Relaxed structures: amorphous Si58N33H9 at 2.416 g/cm³

A learned potential made each cell by melting and quenching, and DFT then relaxed it at 0 K.

A cell of the glass, at a fixed density (H10N36Si63), relaxed in r2SCAN+rVV10:
109
Lattice="11.6215 0 0 0 11.6215 0 0 0 11.6215" pbc="T T T"
N 0.308 11.407 0.102
N 1.454 4.592 0.302
Si 3.297 9.507 0.367
Si 6.549 9.968 0.363
Si 1.346 1.132 0.634
Si 7.304 3.311 0.617
Si 0.041 5.516 0.747
Si 6.758 5.608 0.764
Si 8.468 11.198 0.841
Si 0.667 8.364 1.101
Si 4.426 6.063 1.244
Si 10.756 10.862 1.297
Si 10.255 3.955 1.627
N 2.205 8.957 1.555
Si 4.789 10.755 1.638
Si 2.535 4.44 1.678
Si 4.05 2.717 1.801
N 0.531 6.783 1.802
N 11.102 9.269 1.885
Si 8.114 6.931 2.059
Si 3.103 0.677 2.282
Si 0.056 2.255 2.321
Si 8.069 0.572 2.953
Si 7.431 2.833 3.056
Si 8.698 5 3.142
Si 2.483 9.034 3.315
Si 10.386 0.254 3.452
Si 1.318 3.8 3.597
Si 0.79 6.666 3.553
Si 4.096 6.721 3.638
Si 11.232 9.322 3.577
Si 5.245 2.958 3.746
Si 7.049 8.21 3.724
Si 4.689 9.658 3.749
N 2.44 7.319 3.802
N 5.282 7.981 3.907
N 1.197 9.981 3.973
N 9.866 10.194 4.043
N 2.865 0.509 4.065
N 0.313 5.134 4.166
Si 6.791 10.612 4.255
N 11.377 7.808 4.357
N 11.539 0.529 4.822
N 9.168 5.282 4.811
Si 4.495 4.801 4.92
Si 1.473 11.406 4.894
N 8.25 7.993 5.028
Si 3.937 1.544 5.088
N 10.248 2.94 5.07
Si 8.55 2.606 5.299
Si 10.7 4.572 5.272
Si 9.004 9.55 5.382
Si 2.676 3.435 5.488
Si 8.857 6.624 5.825
N 7.612 10.483 5.815
Si 10.721 1.508 5.934
N 9.045 1.126 6.136
Si 11.354 8.079 6.083
N 10.309 9.427 6.543
N 10.41 6.784 6.61
N 1.874 11.262 6.588
H 1.056 8.177 6.731
N 11.277 4.423 6.874
Si 7.963 0.081 6.969
Si 7.058 2.857 7.134
Si 5.416 4.555 7.053
H 0.1 5.296 7.144
Si 3.466 10.427 7.081
N 2.179 3.59 7.181
Si 4.793 0.878 7.265
N 6.585 1.135 7.295
N 0.009 1.652 7.391
N 8.155 6.368 7.412
H 5.808 7.614 7.422
Si 0.562 3.278 7.752
Si 0.883 0.197 7.909
Si 6.518 6.405 7.931
Si 3.589 3.635 8.187
Si 9.7 6.629 8.186
Si 10.175 9.767 8.231
H 7.965 3.213 8.275
N 8.827 10.9 8.286
N 4.084 1.999 8.48
H 6.516 9.357 8.746
N 0.03 10.543 8.868
H 1.758 0.712 8.959
N 10.016 8.153 9.021
H 8.714 11.361 9.188
N 0.363 3.865 9.395
Si 3.601 10.775 9.395
N 3.127 4.324 9.72
Si 10.542 4.914 9.745
Si 5.667 9.85 9.861
Si 3.715 1.395 10.095
Si 6.074 6.309 10.221
Si 1.706 3.669 10.501
Si 0.752 10.231 10.471
Si 10.487 7.794 10.644
N 2.483 10.11 10.58
H 9.852 1.991 10.743
Si 4.467 4.734 10.774
N 2.155 1.995 10.892
N 10.964 6.147 10.903
Si 9.353 3.338 11.144
N 0.276 8.673 11.064
H 8.324 0.626 11.408
Si 5.243 2.601 11.47
Si 5.156 8.052 11.494
H 9.362 8.132 11.547

A cell of the glass, at a fixed density (H9N35Si62), relaxed in r2SCAN+rVV10:
106
Lattice="11.5479 0 0 0 11.5479 0 0 0 11.5479" pbc="T T T"
N 8.606 1.512 0.028
Si 2.544 2.255 0.019
Si 4.619 0.029 0.435
Si 6.636 9.388 0.693
N 7.963 10.457 0.848
N 4.042 1.692 0.916
Si 0.362 2.304 1.123
Si 5.362 2.943 1.229
Si 10.834 6.091 1.299
Si 5.102 7.183 1.502
N 5.369 10.377 1.457
Si 8.467 2.253 1.612
Si 1.653 6.36 1.624
N 6.712 7.922 1.621
H 2.76 10.49 1.791
Si 10.298 3.853 1.91
Si 9.258 10.395 2.006
N 6.742 2.208 2.066
H 10.138 6.921 2.317
Si 4.989 5.009 2.543
N 4.164 8.199 2.591
Si 4.98 9.706 3.028
Si 1.264 1.257 3.245
Si 2.622 7.779 3.199
Si 7.44 8.163 3.181
N 8.935 9.084 3.17
Si 2.476 10.772 3.202
Si 9.317 0.815 3.334
Si 2.746 5.142 3.358
Si 6.535 1.998 3.833
N 1.885 9.235 3.779
H 11.388 7.735 3.871
N 6.3 9.207 3.988
N 4.047 10.835 3.975
N 7.666 6.759 4.179
Si 10.268 4.016 4.267
Si 6.59 5.375 4.418
Si 2.263 3.138 4.488
H 10.416 5.493 4.504
N 2.639 6.528 4.463
Si 11.186 0.321 4.666
Si 0.549 8.741 4.686
N 11.026 10.117 4.814
Si 8.054 3.543 4.855
Si 9.431 9.497 4.851
Si 4.575 2.592 5.124
Si 7.841 0.543 5.165
N 8.116 10.401 5.589
Si 6.633 9.475 5.669
Si 4.123 11.133 5.679
Si 8.249 7.095 5.829
Si 0.267 3.288 5.945
N 9.655 8.105 5.89
N 5.833 5.547 6.03
N 4.23 1.214 6.129
Si 2.498 6.84 6.161
N 0.999 7.871 6.178
H 8.527 5.84 6.535
N 6.901 7.988 6.487
N 5.311 10.161 6.453
N 3.981 7.69 6.674
N 2.864 10.431 6.731
Si 0 1.098 6.823
Si 7.878 2.259 6.837
Si 5.731 4.014 6.905
Si 5.566 6.978 6.968
Si 11.001 7.76 7.002
N 2.413 5.401 7.238
H 10.749 6.33 7.325
Si 4.049 9.292 7.314
Si 3.497 3.997 7.738
Si 1.968 11.546 7.742
Si 3.641 1.641 7.754
Si 10.67 3.964 8.104
H 7.334 10.089 8.222
Si 9.886 1.79 8.403
N 11.099 8.636 8.514
H 6.715 1.343 8.592
N 5.786 6.738 8.738
Si 1.578 5.665 8.762
N 0.558 4.289 9.044
Si 6.663 5.203 9.038
N 4.227 9.101 9.034
N 1.764 10.795 9.265
Si 9.052 5.227 9.366
Si 5.548 1.557 9.517
Si 0.599 7.603 9.517
Si 7.829 9.928 9.603
Si 5.335 7.997 9.895
Si 10.026 9.07 9.893
H 0.427 4.126 10.044
Si 2.896 9.652 9.977
Si 3.426 4.034 10.098
N 2.662 5.599 10.13
N 1.964 8.254 10.434
N 6.626 8.97 10.542
Si 5.684 3.695 10.558
Si 10.232 6.845 10.694
Si 1.725 0.044 10.866
N 5.905 0.456 10.881
Si 10.251 1.26 10.924
Si 7.633 0.13 11.133
Si 2.824 6.924 11.208
N 3.266 10.793 11.234
N 4.521 7.397 11.371
Si 11.028 10.65 11.53

A cell of the glass, at a fixed density (H10N36Si63), relaxed in r2SCAN+rVV10:
109
Lattice="11.6215 0 0 0 11.6215 0 0 0 11.6215" pbc="T T T"
H 1.844 6.365 0.035
Si 11.217 4.088 0.134
H 11.521 7.812 0.122
N 1.9 10.38 0.224
N 8.021 6.087 0.263
Si 5.658 11.418 0.357
N 4.581 4.71 0.619
N 10.717 11.002 0.844
Si 9.167 0.199 0.968
H 0.745 1.564 0.954
Si 7.453 10.125 1.046
Si 9.426 5.327 1.101
H 4.76 0.501 1.294
Si 5.979 3.947 1.346
Si 3.792 7.609 1.474
Si 2.179 9.366 1.629
H 10.913 10.49 1.706
Si 10.084 7.438 1.825
Si 3.42 5.267 1.876
Si 1.286 4.407 1.954
Si 1.092 2.135 2.26
H 4.721 10.511 2.711
Si 0.465 8.366 2.75
Si 8.981 4.036 3.03
Si 9.048 1.44 3.138
Si 6.195 5.69 3.109
Si 7.252 9.353 3.237
Si 2.903 1.265 3.315
Si 4.914 2.463 3.346
Si 5.362 7.903 3.332
Si 3.34 10.568 3.279
Si 8.926 7.807 3.838
Si 4.363 4.617 4.038
H 10.125 10.693 3.999
Si 11.178 2.102 4.072
Si 1.358 5.242 4.267
Si 10.813 4.433 4.393
Si 10.656 9.332 4.367
Si 7.625 11.456 4.358
Si 8.005 5.688 4.463
Si 1.898 7.544 4.646
Si 5.549 0.737 4.934
Si 1.547 1.681 5.243
Si 3.873 10.71 5.543
Si 4.349 7.767 5.659
Si 0.777 9.301 5.851
Si 1.763 3.84 6.204
Si 4.651 4.919 6.408
Si 1.822 11.408 6.439
N 4.378 9.302 6.524
Si 10.508 4.858 6.642
Si 8.22 11.144 6.621
Si 7.62 5.117 6.704
N 4.959 6.586 6.882
N 6.153 4.153 7.001
H 1.421 6.422 6.994
H 8.333 9.71 7.025
H 9.443 0.254 7.073
N 8.999 4.092 7.105
N 3.24 4.19 7.121
Si 6.182 0.562 7.185
N 0.355 4.126 7.27
N 0.596 8.802 7.494
N 10.463 6.375 7.58
N 7.637 6.58 7.766
Si 0.416 7.118 7.81
Si 6.181 2.733 8.031
N 1.361 11.48 8.129
Si 4.474 9.658 8.251
N 5.045 11.365 8.306
Si 6.016 6.879 8.354
Si 8.999 3.534 8.727
Si 9.139 6.495 8.737
Si 1.261 9.823 8.702
Si 3.28 3.658 8.791
N 4.678 2.626 8.949
Si 0.339 3.539 8.883
N 1.842 2.659 8.956
N 5.531 8.433 9.022
N 7.581 2.655 9.097
N 10.457 2.699 9.139
N 2.95 9.567 9.202
Si 1.687 1.022 9.412
N 0.81 7.099 9.475
Si 4.712 0.973 9.552
N 8.788 4.996 9.606
N 3.185 5.148 9.81
N 5.986 5.747 9.8
N 9.573 7.649 10.003
N 0.098 9.719 9.997
N 3.175 0.557 10.217
N 0.442 4.571 10.28
Si 1.625 5.818 10.302
Si 11.263 8.082 10.32
N 0.309 0.823 10.5
Si 7.404 5.058 10.643
N 6.058 0.951 10.726
Si 10.579 1.958 10.722
Si 7.403 2.06 10.719
Si 3.177 10.487 10.68
Si 4.555 5.728 10.81
Si 5.574 8.613 10.791
N 8.986 1.312 11.212
N 4.766 10.111 11.216
Si 0.308 10.887 11.266
N 4.557 7.362 11.49
Si 8.591 7.696 11.515
N 7.223 8.807 11.452
N 7.028 3.577 11.563

A cell of the glass, at a fixed density (H10N36Si63), relaxed in r2SCAN+rVV10:
109
Lattice="11.6215 0 0 0 11.6215 0 0 0 11.6215" pbc="T T T"
H 5.348 10.79 0.067
H 8.957 2.563 0.243
N 0.788 3.448 0.433
N 9.737 3.078 0.633
Si 5.012 3.235 0.63
N 3.495 4.128 0.605
Si 7.208 5.264 0.591
Si 1.297 7.642 0.618
Si 3.155 1.02 1.027
Si 6.254 7.388 0.989
N 3.03 10.947 1.032
Si 9.617 6.017 1.129
N 4.795 1.614 1.286
N 2.792 7.016 1.433
N 6.329 3.975 1.517
H 11.007 0.253 1.575
Si 3.074 5.297 1.833
Si 9.598 11.423 1.771
Si 1.034 3.044 2.122
Si 4.163 8.035 2.141
N 2.019 1.598 2.227
Si 9.744 3.362 2.353
Si 11.339 7.584 2.431
Si 5.844 0.944 2.53
N 9.848 5.042 2.598
H 4.316 5.445 2.629
Si 2.962 10.072 2.57
Si 7.511 8.329 2.691
Si 9.642 9.24 2.687
N 1.926 4.411 2.806
H 5.331 11.219 2.828
N 11.209 2.703 3.046
N 8.311 2.78 3.029
H 6.71 9.569 3.014
Si 8.163 1.029 3.194
Si 6.74 3.529 3.224
Si 1.299 8.773 3.725
N 5.754 2.185 3.758
Si 2.263 1.114 3.874
Si 10.658 5.83 3.971
N 3.199 11.234 3.958
Si 2.442 4.133 4.476
N 3.069 2.47 4.598
Si 4.849 7.906 4.573
Si 11.218 2.11 4.739
Si 7.156 7.168 4.684
N 0.83 0.847 4.799
N 0.385 9.677 4.91
Si 10.273 9.257 4.958
Si 4.665 2.109 5.08
Si 6.392 4.993 5.1
Si 4.111 5.733 5.217
Si 9.054 1.196 5.441
Si 9.365 7.14 5.506
Si 3.799 10.83 5.587
Si 0.437 4.202 5.656
N 4.618 9.275 5.727
Si 0.847 11.083 5.869
N 4.764 0.624 6.003
H 5.017 3.18 6.002
Si 9.708 10.863 6.486
N 2.373 10.727 6.659
N 11.304 11.328 7.109
N 0.977 4.3 7.387
Si 5.007 8.774 7.414
Si 8.396 2.252 7.545
Si 4.142 5.943 7.542
Si 5.348 1.029 7.627
Si 6.394 4.063 7.622
N 6.605 2.305 7.662
Si 9.447 6.571 7.773
N 5.562 7.138 7.809
N 4.736 4.41 8.084
N 3.448 8.618 8.135
Si 1.685 5.755 8.237
Si 2.253 9.827 8.163
Si 8.517 10.404 8.361
Si 6.191 10.602 8.445
Si 0.039 7.428 8.472
N 3.999 1.656 8.583
Si 9.5 4.227 8.609
N 0.763 9.025 8.592
Si 0.886 3.19 8.727
Si 7.123 6.992 8.745
Si 11.432 0.271 8.772
N 1.109 1.467 8.79
H 3.52 8.169 9.049
Si 9.242 0.854 9.24
Si 4.088 3.287 9.184
Si 2.653 0.965 9.491
N 10.962 3.566 9.521
N 2.396 3.716 9.587
N 2.651 10.863 9.604
Si 7.504 4.906 9.732
Si 0.121 9.745 10.072
H 5.895 2.441 10.26
Si 9.398 9.354 10.314
N 5.221 3.158 10.538
Si 0.311 6.402 10.548
Si 7.254 8.329 10.69
Si 6.472 10.526 10.758
N 2.689 1.618 11.12
H 3.854 9.036 11.069
Si 2.772 10.05 11.177
Si 8.612 11.399 11.241
Si 2.305 3.313 11.266
Si 10.908 3.833 11.251
N 10.639 5.53 11.387
N 1.282 9.204 11.352

A cell of the glass, at a fixed density (H10N36Si63), relaxed in r2SCAN+rVV10:
109
Lattice="11.6215 0 0 0 11.6215 0 0 0 11.6215" pbc="T T T"
N 4.576 1.746 0.019
Si 6.062 2.648 0.157
Si 0.146 10.692 0.172
Si 10.059 6.048 0.399
N 4.258 6.138 0.364
Si 9.825 0.338 0.623
Si 5.87 6.718 0.573
Si 1.954 3.942 0.936
Si 10.155 2.548 0.966
N 1.726 5.684 1.013
N 5.679 8.295 1.258
Si 1.592 0.479 1.408
Si 11.547 8.628 1.379
Si 7.204 9.081 1.403
Si 3.678 1.669 1.543
H 6.627 5.812 1.471
Si 3.123 6.414 1.65
N 6.76 2.84 1.71
N 2.947 8.06 1.937
N 3.257 3.346 1.992
Si 8.418 3.232 2.249
N 6.946 10.651 2.197
Si 0.096 3.497 2.359
N 8.146 8.035 2.442
Si 4.486 8.595 2.488
Si 8.646 11.147 2.486
N 4.848 1.172 2.702
Si 10.678 5.613 2.714
N 4.237 10.238 2.74
Si 9.615 8.993 2.751
Si 1.66 8.672 2.958
Si 2.603 10.754 3.031
N 3.822 5.832 3.132
Si 5.537 11.237 3.123
Si 5.933 2.418 3.165
Si 3.702 4.165 3.432
Si 0.735 0.921 3.595
Si 8.632 5.023 3.731
N 0.583 2.647 3.83
Si 7.41 7.032 3.761
Si 8.693 1.504 3.869
N 5.255 3.702 4.022
Si 5.009 6.869 4.078
N 6.989 1.621 4.219
N 2.178 0.226 4.35
Si 11.569 6.928 4.498
N 1.503 7.833 4.518
N 5.547 11.137 4.872
N 2.953 3.712 4.957
Si 10.824 11.153 5.043
Si 10.072 8.698 5.123
Si 1.28 3.356 5.299
Si 7.803 8.657 5.375
Si 6.304 0.892 5.589
Si 4.58 3.476 5.601
Si 9.187 4.002 5.794
Si 11.329 5.041 5.866
N 3.129 9.803 5.944
Si 2.333 8.243 6.032
Si 2.12 11.217 5.96
Si 4.799 10.202 6.114
Si 9.246 1.051 6.171
N 5.095 1.978 6.238
N 0.49 10.783 6.232
H 5.445 8.926 6.376
N 7.627 0.473 6.646
Si 4.791 6.406 6.587
N 4.965 4.644 6.8
N 3.147 6.963 6.941
Si 11.448 9.365 6.98
N 2.609 0.791 7.148
Si 1.291 1.98 7.286
N 1.134 8.338 7.305
Si 4.256 1.196 7.526
N 5.129 11.277 7.496
Si 7.486 8.17 7.599
N 6.018 7.094 7.756
Si 8.407 4.6 7.918
Si 6.822 11.269 7.983
Si 10.727 1.439 8.13
Si 11.333 5.693 8.07
H 1.792 3.018 8.238
Si 1.768 6.971 8.194
H 10.606 9.634 8.177
Si 5.305 3.959 8.363
Si 9.127 6.76 8.612
N 7.408 9.721 8.583
N 7.007 3.774 8.669
N 4.401 2.447 8.803
Si 10.397 3.686 8.834
H 6.845 0.58 9.106
N 4.693 5.238 9.389
Si 5.519 6.803 9.387
H 8.289 1.706 9.767
H 4.509 7.809 9.784
Si 10.249 11.351 10.015
H 2.493 1.187 10.106
Si 7.659 3.003 10.115
Si 8.105 10.153 10.19
Si 3.519 2.222 10.314
N 6.709 6.728 10.679
H 7.229 11.197 10.769
N 2.789 3.727 10.947
Si 4.045 4.887 10.894
Si 8.398 7.281 10.858
Si 9.608 4.017 10.953
H 5.362 4.077 11.484
N 8.088 8.953 11.453
Si 0.691 6.782 11.58

A cell of the glass, at a fixed density (H9N35Si62), relaxed in r2SCAN+rVV10:
106
Lattice="11.5479 0 0 0 11.5479 0 0 0 11.5479" pbc="T T T"
N 1.294 5.801 0.028
Si 2.164 7.303 0.116
Si 4.555 5.572 0.383
N 3.847 7.12 0.391
N 8.152 7.621 0.498
Si 1.826 4.255 0.617
Si 9.81 8.373 0.573
Si 4.725 10.279 0.74
N 10.285 5.335 0.843
Si 9.911 10.645 0.789
Si 10.521 3.557 0.988
N 3.397 4.539 1.212
H 1.61 8.152 1.204
N 6.086 5.575 1.322
Si 7.663 10.906 1.28
Si 3.358 0.471 1.554
Si 8.192 3.137 1.703
N 0.593 3.54 1.731
Si 7.282 6.863 1.838
N 10.549 7.833 2.119
H 2.109 0.1 2.303
Si 10.246 6.153 2.377
Si 7.314 1.219 2.559
Si 6.075 9.651 2.604
Si 6.377 4.389 2.662
Si 5.015 1.577 2.839
Si 3.631 4.419 2.889
N 8.577 6.162 2.862
N 6.252 7.907 2.884
Si 11.003 11.12 2.893
N 4.997 3.358 3.044
H 3.178 6.659 2.982
N 3.932 6.062 3.313
Si 0.603 3.976 3.385
Si 11.036 8.875 3.393
N 11.51 5.621 3.477
N 2.265 3.947 3.838
Si 5.287 6.829 3.958
N 6.383 5.482 4.076
Si 7.989 5.901 4.482
Si 5.384 11.255 4.452
N 11.127 3.233 4.592
H 7.765 8.131 4.71
Si 9.523 0.055 4.773
N 0.074 8.087 4.837
H 2.436 1.096 4.873
Si 7.296 1.001 5.04
Si 0.439 6.399 4.961
N 8.603 4.509 5.276
N 8.095 7.399 5.342
Si 2.673 4.468 5.449
N 4.667 7.564 5.391
Si 11.02 1.712 5.518
H 4.135 4.615 5.608
N 2.065 6.151 5.6
Si 10.221 4.201 5.737
Si 7.556 3.265 6.027
H 5.349 8.05 5.975
Si 1.722 1.478 6.123
N 4.646 10.939 6.087
N 10.966 5.69 6.159
Si 3.14 7.407 6.249
N 2.302 8.99 6.176
Si 0.531 8.93 6.404
N 2.223 3.155 6.49
Si 10.033 10.149 6.536
Si 8.814 8.067 6.786
Si 3.155 10.397 6.829
Si 5.811 0.404 7.068
N 2.034 0.159 7.223
Si 9.326 2.278 7.283
Si 10.524 6.692 7.544
Si 6.126 4.293 7.7
N 0.187 7.946 7.906
N 3.574 7.083 7.956
H 6.014 7.977 8.032
Si 2.846 3.405 8.108
Si 4.997 2.291 8.311
Si 9.256 11.542 8.281
Si 4.107 5.457 8.51
Si 7.308 8.571 8.511
N 3.203 9.956 8.531
H 0.238 4.385 8.587
Si 7.026 10.853 8.761
Si 1.97 11.128 8.933
Si 10.546 5.031 9.154
Si 3.399 8.361 9.185
Si 9.118 3.221 9.399
Si 1.399 2.436 9.649
Si 0.413 8.567 9.582
N 0.491 10.349 9.568
N 2.295 0.909 9.917
Si 6.584 5.226 9.891
N 1.966 8.064 10.129
N 4.803 5.309 10.163
Si 10.67 11.352 10.193
Si 10.799 2.185 10.53
Si 5.526 1.967 10.58
Si 7.113 7.493 10.593
N 10.871 7.79 10.812
N 2.203 3.093 11.02
Si 7.383 3.366 11.007
Si 4.818 8.294 11.041
Si 6.334 11.378 10.961
Si 11.189 6.048 11.088
Si 3.221 1.692 11.19
